Relaxed structures: GaAs/In0.125Al0.5Ga0.375As0.8125Sb0.1875 on GaAs(001)

Each layer is strained to the substrate's lattice, and an alloy is one quasirandom cell.

A superlattice of the two layers (Al12As43Ga33In3Sb5), relaxed in r2SCAN:
96
Lattice="7.9917 0 0 0 7.9917 0 0 0 34.7791" pbc="T T T"
Ga 0.024 0.011 0.691
Ga 0.002 3.992 0.688
Ga 3.998 4.081 0.701
Ga 3.971 7.914 0.741
As 1.997 4.01 2.113
As 5.999 4.014 2.107
As 1.986 7.98 2.147
As 6.005 7.98 2.103
Ga 2.004 2.007 3.526
Ga 5.988 1.999 3.508
Ga 1.98 5.987 3.55
Ga 6.013 5.997 3.535
As 4 2.002 4.935
As 7.988 2.002 4.93
As 4 5.993 4.931
As 7.989 5.992 4.968
Ga 3.997 0 6.341
Ga 3.998 3.999 6.347
Ga 0 0.009 6.357
Ga 7.989 3.99 6.361
As 2.004 0.003 7.761
As 5.988 0.003 7.761
As 2.002 3.995 7.764
As 5.989 3.995 7.764
Ga 2.003 1.997 9.176
Ga 5.988 1.999 9.171
Ga 2.001 5.996 9.173
Ga 5.99 5.995 9.169
As 3.999 2.001 10.593
As 7.987 1.996 10.574
As 3.999 5.992 10.594
As 7.988 5.998 10.577
Ga 4.004 0.003 12.002
Ga 7.979 0.003 11.991
Ga 3.995 3.994 12.013
Ga 7.991 3.996 11.978
As 1.989 0.005 13.384
As 5.996 0.004 13.432
As 1.976 3.992 13.405
As 6.014 3.994 13.41
Ga 1.969 1.983 14.81
Ga 6.016 2.01 14.846
Ga 1.983 6.01 14.79
Ga 6.008 5.985 14.831
As 3.973 2.054 16.189
As 3.975 5.943 16.186
As 0.016 1.97 16.305
As 0.019 6.019 16.255
Al 0.094 4.02 17.65
Al 3.883 3.998 17.624
In 4.004 0.003 17.782
Al 0.008 7.961 17.757
As 2.002 4.016 19.168
Sb 5.972 4.009 19.159
As 1.897 7.97 19.293
As 6.108 7.962 19.303
Al 1.91 2.03 20.605
Ga 6.083 1.945 20.702
Ga 2.012 5.964 20.698
Ga 5.975 6.028 20.775
As 0.03 2.099 22.133
As 0.015 5.895 22.092
Sb 3.982 1.973 22.2
As 3.98 6.003 22.219
Al 0.003 4.025 23.618
In 0.012 7.967 23.622
Ga 3.999 4.066 23.725
Ga 3.986 7.904 23.76
As 1.952 4.027 25.102
As 6.043 4.025 25.1
As 2.049 7.953 25.211
As 5.945 7.955 25.212
Al 1.905 2.008 26.505
Al 6.095 2.024 26.528
Al 1.983 5.972 26.604
Ga 6.006 5.956 26.626
Sb 3.987 2.094 28.024
As 3.977 5.915 28.009
As 0.017 1.972 28.061
As 0.015 6.009 28.05
Al 0.082 4.013 29.445
Al 0.003 7.962 29.538
Al 3.882 4.113 29.612
In 4.01 7.914 29.666
As 1.928 4.046 31.05
Sb 6.031 4.031 31.057
As 6.142 7.947 31.135
As 1.862 7.961 31.114
Al 1.877 2.017 32.436
Ga 6.112 1.924 32.544
Ga 1.944 5.995 32.573
Ga 6.041 6.055 32.663
As 0.034 2 34.032
Sb 3.975 1.982 33.974
As 3.974 6.017 33.995
As 0.02 5.999 34.08
